Relaxed crystal structures

Rb2VNF5 (I4/mmm), relaxed in r2SCAN+U:
{"group": "I4/mmm", "cell": {"a": 6.216, "c": 18.054}, "sites": [["Rb", "4c", 0, 0.5, 0], ["Rb", "4d", 0, 0.5, 0.25], ["V", "4e", 0, 0, 0.139], ["N", "4e", 0, 0, 0.031], ["F", "4e", 0, 0, 0.2425], ["F", "16m", 0.2153, 0.2153, 0.1304]]}

Rb3VNF5 (I4/m), relaxed in r2SCAN+U:
{"group": "I4/m", "cell": {"a": 6.373, "c": 19.082}, "sites": [["Rb", "4c", 0, 0.5, 0], ["Rb", "4d", 0, 0.5, 0.25], ["Rb", "4e", 0, 0, 0.3645], ["V", "4e", 0, 0, 0.1268], ["N", "4e", 0, 0, 0.0309], ["F", "4e", 0, 0, 0.2299], ["F", "16i", 0.2823, 0.1455, 0.1278]]}

Rb2VF6 (C2/m), relaxed in r2SCAN+U:
{"group": "C2/m", "cell": {"a": 10.238, "b": 5.814, "c": 4.774, "beta": 90.15}, "sites": [["Rb", "4i", 0.332, 0, 0.7023], ["V", "2a", 0, 0, 0], ["F", "4i", 0.1534, 0, 0.2144], ["F", "8j", 0.0741, 0.2239, 0.7785]]}
